Relaxed structures: Fm-3m ScS(100) on Fm-3m Au(111)

8 cells of ScS(100) on 15 of Au(111), with [010] along [3-41]; the film is strained by +2.6% and −1.3% in the plane and +0.0% along its normal. The learned potential PET-MAD placed the film on the substrate, for up to three pairs of terminations. DFT then relaxed up to 6 Å on each side of the interface, with the rest of the substrate held and the rest of the film rigid, and the same atoms of each slab alone.

The interface (75 Au, 40 S and 40 Sc atoms), relaxed in r2SCAN+rVV10:
155
Lattice="-2.9074 10.0714 0 -10.1757 -2.5178 0 0 0 38.4" pbc="T T F"
Au -10.174 -0.842 7.683
Au -7.267 -0.842 7.683
Au -4.359 -0.842 7.683
Au -8.721 1.676 7.683
Au -5.813 1.676 7.683
Au -2.906 1.676 7.683
Au -10.174 4.194 7.683
Au -7.267 4.194 7.683
Au -4.359 4.194 7.683
Au -1.452 4.194 7.683
Au -11.628 6.712 7.683
Au -8.721 6.711 7.683
Au -5.813 6.711 7.683
Au -2.906 6.711 7.683
Au -4.359 9.229 7.683
Au -8.722 -0.004 10.111
Au -5.814 -0.004 10.111
Au -2.907 -0.004 10.111
Au -10.176 2.514 10.111
Au -7.268 2.514 10.111
Au -4.361 2.514 10.111
Au -1.454 2.514 10.111
Au -11.629 5.032 10.111
Au -8.722 5.032 10.111
Au -5.814 5.032 10.111
Au -2.907 5.032 10.111
Au -10.176 7.55 10.111
Au -7.268 7.55 10.111
Au -4.361 7.55 10.111
Au -2.907 10.067 10.111
Au -8.722 -1.679 12.482
Au -10.176 0.839 12.482
Au -7.268 0.839 12.482
Au -4.361 0.839 12.482
Au -1.454 0.839 12.482
Au -11.629 3.357 12.482
Au -8.722 3.357 12.482
Au -5.815 3.357 12.482
Au -2.907 3.357 12.482
Au -10.176 5.875 12.482
Au -7.268 5.875 12.482
Au -4.361 5.875 12.482
Au -8.722 8.393 12.482
Au -5.815 8.393 12.482
Au -2.907 8.393 12.482
Au -7.265 -0.821 14.844
Au -4.386 -0.84 14.831
Au -8.717 1.685 14.817
Au -5.786 1.702 14.822
Au -2.888 1.674 14.831
Au -10.182 4.214 14.828
Au -7.291 4.244 14.814
Au -1.435 4.182 14.834
Au -11.644 6.696 14.839
Au -8.755 6.74 14.849
Au -5.865 6.718 14.828
Au -2.913 6.681 14.829
Au -4.377 9.224 14.813
Au -10.136 -0.864 14.854
Au -4.358 4.204 14.858
Au -7.218 2.651 17.138
Au -2.946 -0.05 17.236
Au -1.342 2.44 17.237
Au -10.116 2.564 17.236
Au -4.445 7.457 17.159
Au -8.654 0.104 17.287
Au -5.808 0.13 17.319
Au -4.243 2.534 17.316
Au -2.819 4.936 17.33
Au -11.703 4.952 17.319
Au -8.817 5.141 17.3
Au -5.824 5.054 17.286
Au -10.312 7.608 17.302
Au -7.431 7.626 17.335
Au -2.988 9.926 17.266
Sc -9.302 -1.41 19.542
Sc -7.534 1.628 19.606
Sc -4.255 -0.181 19.718
Sc -2.418 2.992 19.708
Sc -10.767 3.644 19.726
Sc -8.958 6.778 19.69
Sc -3.799 8.103 19.678
Sc -5.688 4.876 19.974
S -6.785 -0.807 20.326
S -1.69 0.488 20.292
S -10.058 1.1 20.3
S -4.976 2.34 20.266
S -8.23 4.22 20.265
S -3.132 5.531 20.263
S -11.481 6.16 20.315
S -6.386 7.41 20.268
S -9.323 -1.414 22.785
S -4.233 -0.156 22.759
Sc -1.692 0.475 22.836
Sc -10.05 1.105 22.839
S -7.505 1.732 22.77
Sc -4.96 2.367 22.831
S -2.419 2.993 22.753
S -10.774 3.621 22.759
Sc -8.226 4.251 22.825
S -5.686 4.88 22.756
Sc -3.146 5.507 22.832
Sc -11.499 6.137 22.848
S -8.952 6.765 22.757
Sc -6.412 7.395 22.826
S -3.868 8.028 22.761
Sc -6.775 -0.786 22.851
Sc -9.32 -1.415 25.419
S -6.776 -0.786 25.419
Sc -4.232 -0.156 25.419
S -1.688 0.473 25.419
S -10.047 1.103 25.419
Sc -7.503 1.732 25.419
S -4.959 2.361 25.419
Sc -2.415 2.991 25.419
Sc -10.774 3.62 25.419
S -8.23 4.25 25.419
Sc -5.686 4.879 25.419
S -3.142 5.509 25.419
S -11.501 6.138 25.419
Sc -8.957 6.768 25.419
S -6.413 7.397 25.419
Sc -3.869 8.027 25.419
S -9.322 -1.421 27.96
Sc -6.777 -0.791 28.039
S -4.234 -0.162 27.96
Sc -1.689 0.468 28.039
Sc -10.047 1.097 28.039
S -7.504 1.727 27.96
Sc -4.96 2.356 28.039
S -2.417 2.986 27.96
S -10.775 3.615 27.96
Sc -8.23 4.245 28.039
S -5.687 4.874 27.96
Sc -3.143 5.504 28.039
Sc -11.501 6.133 28.039
S -8.958 6.762 27.96
Sc -6.413 7.392 28.039
S -3.87 8.021 27.96
Sc -9.323 -1.42 30.419
Sc -4.235 -0.161 30.419
Sc -7.506 1.727 30.419
Sc -2.418 2.986 30.419
Sc -10.777 3.616 30.419
Sc -5.689 4.875 30.419
Sc -8.96 6.763 30.419
Sc -3.872 8.022 30.419
S -6.778 -0.79 30.713
S -1.69 0.468 30.713
S -10.049 1.098 30.713
S -4.961 2.357 30.713
S -8.232 4.245 30.713
S -3.144 5.504 30.713
S -11.503 6.134 30.713
S -6.415 7.392 30.713

The strained slab of Fm-3m ScS(100) alone (40 S and 40 Sc atoms), relaxed in r2SCAN+rVV10:
80
Lattice="-2.9074 10.0714 0 -10.1757 -2.5178 0 0 0 24" pbc="T T F"
S -6.788 -0.78 6.657
S -1.7 0.479 6.657
S -10.058 1.108 6.657
S -4.97 2.367 6.657
S -8.241 4.255 6.657
S -3.153 5.514 6.657
S -11.512 6.144 6.657
S -6.424 7.403 6.657
Sc -9.332 -1.41 6.997
Sc -4.244 -0.151 6.997
Sc -7.515 1.738 6.997
Sc -2.427 2.997 6.997
Sc -10.786 3.626 6.997
Sc -5.698 4.885 6.997
Sc -8.969 6.773 6.997
Sc -3.881 8.032 6.997
Sc -6.787 -0.78 9.347
Sc -1.699 0.479 9.347
Sc -10.057 1.108 9.347
Sc -4.97 2.367 9.347
Sc -8.24 4.256 9.347
Sc -3.153 5.515 9.347
Sc -11.511 6.144 9.347
Sc -6.423 7.403 9.347
S -9.331 -1.409 9.463
S -4.243 -0.15 9.463
S -7.514 1.738 9.463
S -2.426 2.997 9.463
S -10.784 3.626 9.463
S -5.697 4.885 9.463
S -8.967 6.773 9.463
S -3.879 8.032 9.463
Sc -9.33 -1.406 12.003
S -6.786 -0.777 12.003
Sc -4.242 -0.147 12.003
S -1.698 0.482 12.003
S -10.057 1.112 12.003
Sc -7.513 1.741 12.003
S -4.969 2.371 12.003
Sc -2.425 3 12.003
Sc -10.784 3.63 12.003
S -8.239 4.259 12.003
Sc -5.696 4.888 12.003
S -3.152 5.518 12.003
S -11.51 6.147 12.003
Sc -8.966 6.777 12.003
S -6.422 7.406 12.003
Sc -3.878 8.036 12.003
S -9.331 -1.411 14.543
S -4.243 -0.153 14.543
S -7.514 1.736 14.543
S -2.426 2.995 14.543
S -10.785 3.624 14.543
S -5.697 4.883 14.543
S -8.968 6.771 14.543
S -3.88 8.03 14.543
Sc -6.786 -0.782 14.622
Sc -1.698 0.477 14.622
Sc -10.057 1.107 14.622
Sc -4.969 2.365 14.622
Sc -8.24 4.254 14.622
Sc -3.152 5.513 14.622
Sc -11.511 6.142 14.622
Sc -6.423 7.401 14.622
Sc -9.333 -1.411 17.002
Sc -4.245 -0.152 17.002
Sc -7.516 1.737 17.002
Sc -2.428 2.995 17.002
Sc -10.786 3.625 17.002
Sc -5.698 4.884 17.002
Sc -8.969 6.772 17.002
Sc -3.881 8.031 17.002
S -6.788 -0.781 17.297
S -1.7 0.478 17.297
S -10.058 1.107 17.297
S -4.971 2.366 17.297
S -8.241 4.254 17.297
S -3.153 5.513 17.297
S -11.512 6.143 17.297
S -6.424 7.402 17.297
